Relaxed surfaces of LiZn2AlSe4 (I-42m)

Miller indices refer to the conventional cell with roughly a = 5.8 Å, c = 11.2 Å. A slab's termination, or an adsorbate's site, needn't be the most stable one. Unless it was free, the lattice is the bulk crystal's, which may come from another functional.

A (101) slab with H added as an adsorbate (4 Al, 1 H, 4 Li, 16 Se and 8 Zn atoms, net moment 0.9 μB), relaxed in RPBE with the first 21 atoms held:
33
Lattice="5.8712 0 0 0 12.7692 0 0 0 24.4876" pbc="T T F"
Li 0.001 12.519 6.25
Se 4.513 4.472 6.369
Se 1.623 10.731 6.394
Zn 3.213 2.945 7.582
Se 1.457 6.88 7.643
Zn 0.325 9.024 7.585
Se 4.219 0.607 7.805
Al 5.764 5.109 8.276
Al 2.849 11.415 8.349
Se 1.29 3.176 9.037
Se 4.255 9.515 8.998
Zn 2.85 7.435 9.645
Zn 5.844 1.132 9.709
Se 4.449 5.635 10.293
Se 1.472 11.986 10.29
Li 2.846 3.737 10.991
Li 5.782 10.018 10.997
Se 4.408 1.769 11.698
Se 1.513 8.12 11.695
Zn 5.785 6.32 12.343
Zn 2.908 12.623 12.278
Se 1.339 4.291 12.98
Se 4.244 10.611 12.972
Al 2.818 8.752 13.639
Al 5.853 2.343 13.651
Se 1.408 0.439 14.205
Se 4.349 6.938 14.324
Zn 3.284 4.682 14.44
Zn 5.705 11.304 14.968
Se 1.244 9.257 15.437
Se 4.553 2.967 15.563
Li 3.563 0.609 15.662
H 4.746 11.947 16.108

A (101) slab with H added as an adsorbate (4 Al, 1 H, 4 Li, 16 Se and 8 Zn atoms), relaxed in RPBE with the first 21 atoms held:
33
Lattice="5.8712 0 0 0 12.7692 0 0 0 24.4876" pbc="T T F"
Li 0.001 12.519 6.25
Se 4.513 4.472 6.369
Se 1.623 10.731 6.394
Zn 3.213 2.945 7.582
Se 1.457 6.88 7.643
Zn 0.325 9.024 7.585
Se 4.219 0.607 7.805
Al 5.764 5.109 8.276
Al 2.849 11.415 8.349
Se 1.29 3.176 9.037
Se 4.255 9.515 8.998
Zn 2.85 7.435 9.645
Zn 5.844 1.132 9.709
Se 4.449 5.635 10.293
Se 1.472 11.986 10.29
Li 2.846 3.737 10.991
Li 5.782 10.018 10.997
Se 4.408 1.769 11.698
Se 1.513 8.12 11.695
Zn 5.785 6.32 12.343
Zn 2.908 12.623 12.278
Se 1.334 4.28 12.975
Se 4.233 10.6 13.012
Al 5.833 2.362 13.64
Al 2.881 8.673 13.605
Se 1.379 0.456 14.211
Se 4.355 6.875 14.341
Zn 3.261 4.659 14.426
Zn 5.704 11.314 14.984
H 0.547 8.304 15.474
Li 3.441 0.829 15.567
Se 4.592 3.01 15.592
Se 1.558 9.392 15.591

A (101) slab with H added as an adsorbate (4 Al, 1 H, 4 Li, 16 Se and 8 Zn atoms, net moment 1 μB), relaxed in RPBE with the first 21 atoms held:
33
Lattice="5.8712 0 0 0 12.7692 0 0 0 24.4876" pbc="T T F"
Li 0.001 12.519 6.25
Se 4.513 4.472 6.369
Se 1.623 10.731 6.394
Zn 3.213 2.945 7.582
Se 1.457 6.88 7.643
Zn 0.325 9.024 7.585
Se 4.219 0.607 7.805
Al 5.764 5.109 8.276
Al 2.849 11.415 8.349
Se 1.29 3.176 9.037
Se 4.255 9.515 8.998
Zn 2.85 7.435 9.645
Zn 5.844 1.132 9.709
Se 4.449 5.635 10.293
Se 1.472 11.986 10.29
Li 2.846 3.737 10.991
Li 5.782 10.018 10.997
Se 4.408 1.769 11.698
Se 1.513 8.12 11.695
Zn 5.785 6.32 12.343
Zn 2.908 12.623 12.278
Se 1.327 4.283 12.966
Se 4.246 10.601 12.996
Al 5.83 2.364 13.642
Al 2.88 8.691 13.606
Se 1.384 0.468 14.205
Se 4.35 6.884 14.345
Zn 3.264 4.665 14.407
Zn 5.654 11.371 14.997
Li 3.454 0.796 15.591
Se 4.577 3.011 15.586
H 0.591 8.358 15.576
Se 1.576 9.472 15.577

A (101) slab (4 Al, 4 Li, 16 Se and 8 Zn atoms), relaxed in RPBE with the first 21 atoms held:
32
Lattice="5.8712 0 0 0 12.7692 0 0 0 24.4876" pbc="T T F"
Li 0.001 12.519 6.25
Se 4.513 4.472 6.369
Se 1.623 10.731 6.394
Zn 3.213 2.945 7.582
Se 1.457 6.88 7.643
Zn 0.325 9.024 7.585
Se 4.219 0.607 7.805
Al 5.764 5.109 8.276
Al 2.849 11.415 8.349
Se 1.29 3.176 9.037
Se 4.255 9.515 8.998
Zn 2.85 7.435 9.645
Zn 5.844 1.132 9.709
Se 4.449 5.635 10.293
Se 1.472 11.986 10.29
Li 2.846 3.737 10.991
Li 5.782 10.018 10.997
Se 4.408 1.769 11.698
Se 1.513 8.12 11.695
Zn 5.785 6.32 12.343
Zn 2.908 12.623 12.278
Se 1.318 4.243 12.987
Se 4.225 10.578 12.954
Al 5.786 2.342 13.641
Al 2.827 8.646 13.715
Se 1.289 0.385 14.188
Se 4.391 6.873 14.345
Zn 3.258 4.727 14.403
Zn 0.284 10.817 14.405
Se 4.554 3.024 15.593
Se 1.571 9.278 15.619
Li 2.961 1.206 15.747

A (001) slab with H added as an adsorbate (2 Al, 1 H, 2 Li, 8 Se and 4 Zn atoms, net moment 0.1 μB), relaxed in RPBE with the first 11 atoms held:
17
Lattice="5.8712 0 0 0 5.8712 0 0 0 25.3994" pbc="T T F"
Zn 0 2.936 7.035
Se 1.713 1.427 7.132
Se 4.158 4.444 7.132
Li 0 0 8.562
Al 2.936 2.936 8.612
Se 4.365 1.533 10.013
Se 1.506 4.338 10.013
Zn 2.936 0 11.431
Zn 0 2.936 11.468
Se 1.429 1.402 12.886
Se 4.442 4.469 12.886
Al 0.043 5.851 14.255
Li 2.932 2.763 14.513
Se 1.074 4.496 15.932
Se 4.708 1.162 16.014
H 3.857 3.448 16.037
Zn 3.375 5.055 16.004

A (001) slab with H added as an adsorbate (2 Al, 1 H, 2 Li, 8 Se and 4 Zn atoms, net moment 1 μB), relaxed in RPBE with the first 11 atoms held:
17
Lattice="5.8712 0 0 0 5.8712 0 0 0 25.3994" pbc="T T F"
Zn 0 2.936 7.035
Se 1.713 1.427 7.132
Se 4.158 4.444 7.132
Li 0 0 8.562
Al 2.936 2.936 8.612
Se 4.365 1.533 10.013
Se 1.506 4.338 10.013
Zn 2.936 0 11.431
Zn 0 2.936 11.468
Se 1.429 1.402 12.886
Se 4.442 4.469 12.886
Al 0.002 0.005 14.294
Li 2.869 2.983 14.336
Se 4.61 1.542 15.685
Se 1.267 4.441 15.762
Zn 2.908 0.052 16.553
H 3.309 0.297 18.077

A (001) slab with H added as an adsorbate (2 Al, 1 H, 2 Li, 8 Se and 4 Zn atoms), relaxed in RPBE with the first 11 atoms held:
17
Lattice="5.8712 0 0 0 5.8712 0 0 0 25.3994" pbc="T T F"
Zn 0 2.936 7.035
Se 1.713 1.427 7.132
Se 4.158 4.444 7.132
Li 0 0 8.562
Al 2.936 2.936 8.612
Se 4.365 1.533 10.013
Se 1.506 4.338 10.013
Zn 2.936 0 11.431
Zn 0 2.936 11.468
Se 1.429 1.402 12.886
Se 4.442 4.469 12.886
Al 5.847 0.025 14.352
Li 2.672 3.128 14.427
Zn 2.975 0.143 14.811
Se 4.823 1.905 15.758
Se 1.266 4.655 15.924
H 4.596 1.032 16.938

A (001) slab with H added as an adsorbate (2 Al, 1 H, 2 Li, 8 Se and 4 Zn atoms), relaxed in RPBE with the first 11 atoms held:
17
Lattice="5.8712 0 0 0 5.8712 0 0 0 25.3994" pbc="T T F"
Zn 0 2.936 7.035
Se 1.713 1.427 7.132
Se 4.158 4.444 7.132
Li 0 0 8.562
Al 2.936 2.936 8.612
Se 4.365 1.533 10.013
Se 1.506 4.338 10.013
Zn 2.936 0 11.431
Zn 0 2.936 11.468
Se 1.429 1.402 12.886
Se 4.442 4.469 12.886
Al 0.057 5.79 14.263
Li 2.811 3.157 14.413
Se 4.651 1.561 15.693
Se 1.362 4.674 15.935
Zn 1.483 1.406 16.353
H 4.152 0.432 16.512

A (001) slab with H added as an adsorbate (2 Al, 1 H, 2 Li, 8 Se and 4 Zn atoms, net moment 0.3 μB), relaxed in RPBE with the first 11 atoms held:
17
Lattice="5.8712 0 0 0 5.8712 0 0 0 25.3994" pbc="T T F"
Zn 0 2.936 7.035
Se 1.713 1.427 7.132
Se 4.158 4.444 7.132
Li 0 0 8.562
Al 2.936 2.936 8.612
Se 4.365 1.533 10.013
Se 1.506 4.338 10.013
Zn 2.936 0 11.431
Zn 0 2.936 11.468
Se 1.429 1.402 12.886
Se 4.442 4.469 12.886
Al 0.041 5.808 14.259
Li 2.771 3.186 14.414
Se 4.598 1.562 15.649
Se 1.313 4.695 15.96
H 4.081 0.419 16.441
Zn 1.392 1.456 16.4

A (001) slab (2 Al, 2 Li, 8 Se and 4 Zn atoms), relaxed in RPBE with the first 11 atoms held:
16
Lattice="5.8712 0 0 0 5.8712 0 0 0 25.3994" pbc="T T F"
Zn 0 2.936 7.035
Se 1.713 1.427 7.132
Se 4.158 4.444 7.132
Li 0 0 8.562
Al 2.936 2.936 8.612
Se 4.365 1.533 10.013
Se 1.506 4.338 10.013
Zn 2.936 0 11.431
Zn 0 2.936 11.468
Se 1.429 1.402 12.886
Se 4.442 4.469 12.886
Al 0.001 0.001 14.289
Li 2.938 2.94 14.341
Se 4.649 1.503 15.776
Se 1.219 4.361 15.767
Zn 2.933 5.869 15.872
